Relaxed point defects in CuAl3La (P4/nmm)

Each is one defect in a periodic cell, named by the atoms that it adds and removes. Nearby atoms may have rearranged, and its site needn't be the most stable one. Unless it was free, the lattice is the bulk crystal's, which may come from another functional.

One interstitial H atom (Al12Cu4HLa4, net moment 1.4 μB), relaxed in r2SCAN with the lattice free:
21
Lattice="-4.4858 -4.2676 -0.0174 0 8.5352 0 -0.0432 21.338 -10.3676" pbc="T T T"
Cu -0.818 24.536 -10.261
Cu -0.842 28.804 -10.241
Al -3.102 16.001 -9.083
Al -1.231 18.135 -8.953
Al -3.139 20.269 -9.031
Al -1.231 22.402 -8.953
Al -3.398 13.932 -7.391
Al -3.398 18.07 -7.391
La -1.044 16.001 -6.516
La -1.203 20.269 -6.501
H -3.366 11.733 -5.253
La -3.399 5.287 -3.908
La -3.399 9.645 -3.908
Al -1.164 7.466 -3.05
Al -1.079 11.733 -3.005
Al -3.302 3.198 -1.473
Al -1.398 5.337 -1.366
Al -3.274 7.466 -1.445
Al -1.398 9.595 -1.366
Cu -3.693 1.071 -0.165
Cu -3.693 5.325 -0.165
